Relaxed structures from a DFT study of SiCl4 adsorbed on bare Si(111), with adatoms and rest atoms (2×2)

They can include metastable forms and reference structures, such as a clean host or a free molecule. Learned potentials proposed many of the starting structures, and made any amorphous part.

A slab (Cl4H12Si76), relaxed in r2SCAN+rVV10 with the first 36 atoms held:
92
Lattice="13.3149 0 0 -6.6574 11.531 0 0 0 31" pbc="T T F"
H 2.221 0.004 5
H 8.894 0.004 5.002
H 5.543 1.939 5.002
H 12.199 1.91 5.002
H 2.236 3.848 5.002
H 8.879 3.847 5
H -1.115 5.782 5.002
H 5.541 5.754 5.002
H -4.421 7.691 5.002
H 2.221 7.691 5
H -1.116 9.598 5.002
H 5.543 9.626 5.002
Si 2.219 0 6.497
Si 8.877 0 6.497
Si -1.11 1.922 6.497
Si 5.548 1.922 6.497
Si 2.219 3.844 6.497
Si 8.877 3.844 6.497
Si -1.11 5.766 6.497
Si 5.548 5.766 6.497
Si -4.438 7.687 6.497
Si 2.219 7.687 6.497
Si -1.11 9.609 6.497
Si 5.548 9.609 6.497
Si 0 0 7.282
Si 6.657 0 7.282
Si 3.329 1.922 7.282
Si 9.986 1.922 7.282
Si 0 3.844 7.282
Si 6.657 3.844 7.282
Si -3.329 5.766 7.282
Si 3.329 5.766 7.282
Si 0 7.687 7.282
Si 6.657 7.687 7.282
Si -3.329 9.609 7.282
Si 3.329 9.609 7.282
Si 0.071 0.001 9.626
Si 3.294 1.862 9.625
Si 9.952 1.984 9.626
Si 6.728 3.846 9.626
Si 9.951 5.706 9.626
Si 3.295 5.828 9.626
Si 0.071 7.689 9.626
Si 3.295 9.549 9.626
Si -3.363 9.671 9.626
Si 6.659 0.002 9.665
Si 0.001 3.846 9.665
Si 6.659 7.689 9.668
Si 11.096 0.001 10.066
Si 4.438 3.844 10.066
Si -2.219 7.688 10.066
Si 4.456 0.001 10.514
Si 1.102 1.937 10.514
Si 7.76 1.91 10.515
Si -2.202 3.845 10.514
Si 1.103 5.753 10.515
Si 7.76 5.78 10.519
Si 4.455 7.689 10.519
Si 1.102 9.625 10.514
Si 7.76 9.598 10.519
Si 11.102 0.004 12.333
Si 4.445 3.853 12.334
Si -2.218 7.694 12.334
Si 4.301 0.006 12.917
Si 1.184 1.805 12.917
Si 7.84 2.045 12.918
Si 10.958 3.848 12.916
Si 7.841 5.647 12.922
Si 1.181 5.889 12.918
Si 4.3 7.692 12.921
Si 1.182 9.492 12.917
Si -5.475 9.734 12.922
Si 8.989 0.002 13.447
Si 12.155 1.832 13.448
Si 5.496 2.02 13.448
Si 2.331 3.848 13.448
Si -1.163 5.863 13.447
Si -1.161 9.521 13.448
Si 5.498 5.678 13.451
Si -4.328 7.691 13.452
Si 5.496 9.706 13.451
Si 2.224 0.007 14.021
Si 8.881 3.843 14.02
Si 2.216 7.69 14.02
Si 11.099 0.001 14.732
Si 4.442 3.849 14.732
Si -2.22 7.691 14.732
Cl 7.609 6.037 16.824
Cl 4.75 7.686 16.825
Cl 7.607 9.339 16.823
Si 6.656 7.688 17.51
Cl 6.657 7.689 19.532

A slab (Cl4H12Si76), relaxed in r2SCAN+rVV10 with the first 36 atoms held:
92
Lattice="13.3149 0 0 -6.6574 11.531 0 0 0 31" pbc="T T F"
H 2.221 0.004 5
H 8.894 0.004 5.002
H 5.543 1.939 5.002
H 12.199 1.91 5.002
H 2.236 3.848 5.002
H 8.879 3.847 5
H -1.115 5.782 5.002
H 5.541 5.754 5.002
H -4.421 7.691 5.002
H 2.221 7.691 5
H -1.116 9.598 5.002
H 5.543 9.626 5.002
Si 2.219 0 6.497
Si 8.877 0 6.497
Si -1.11 1.922 6.497
Si 5.548 1.922 6.497
Si 2.219 3.844 6.497
Si 8.877 3.844 6.497
Si -1.11 5.766 6.497
Si 5.548 5.766 6.497
Si -4.438 7.687 6.497
Si 2.219 7.687 6.497
Si -1.11 9.609 6.497
Si 5.548 9.609 6.497
Si 0 0 7.282
Si 6.657 0 7.282
Si 3.329 1.922 7.282
Si 9.986 1.922 7.282
Si 0 3.844 7.282
Si 6.657 3.844 7.282
Si -3.329 5.766 7.282
Si 3.329 5.766 7.282
Si 0 7.687 7.282
Si 6.657 7.687 7.282
Si -3.329 9.609 7.282
Si 3.329 9.609 7.282
Si 0.063 0.001 9.616
Si 3.285 1.86 9.631
Si 9.965 1.962 9.613
Si 6.72 3.837 9.628
Si 9.963 5.709 9.628
Si 3.299 5.836 9.632
Si 0.077 7.696 9.632
Si 3.299 9.556 9.617
Si -3.372 9.672 9.632
Si 0.015 3.842 9.667
Si 6.648 7.707 9.666
Si -0.003 11.519 9.667
Si 4.43 3.844 10.071
Si -2.213 7.695 10.071
Si 4.444 11.523 10.08
Si 4.452 0.002 10.522
Si 1.095 1.928 10.534
Si 7.767 1.897 10.491
Si -2.195 3.833 10.491
Si 1.104 5.756 10.522
Si 7.755 5.788 10.474
Si 4.451 7.698 10.536
Si 1.114 9.626 10.535
Si 7.754 9.605 10.536
Si 11.1 -0.001 12.307
Si 4.423 3.854 12.341
Si -2.21 7.71 12.341
Si 1.156 1.795 12.944
Si 7.79 1.894 12.892
Si 11.112 3.813 12.891
Si 7.767 5.773 12.87
Si 1.193 5.897 12.93
Si 4.301 7.739 12.946
Si 1.202 9.509 12.944
Si -5.52 9.755 12.946
Si -2.372 11.529 12.93
Si 12.132 1.728 13.537
Si 5.465 2.021 13.467
Si 2.312 3.837 13.455
Si 5.447 5.691 13.469
Si -1.15 5.888 13.467
Si -4.317 7.74 13.468
Si -1.146 9.53 13.455
Si 5.452 9.78 13.531
Si 2.429 11.5 13.538
Si 8.878 3.845 13.587
Si 2.215 0.005 14.042
Si 2.22 7.695 14.041
Si 4.423 3.848 14.749
Si -2.212 7.705 14.749
Si 4.447 11.522 14.947
Si 8.869 3.862 15.932
Cl 7.909 2.217 16.69
Cl 10.773 3.872 16.689
Cl 7.912 5.519 16.675
Cl 4.452 11.516 17.015
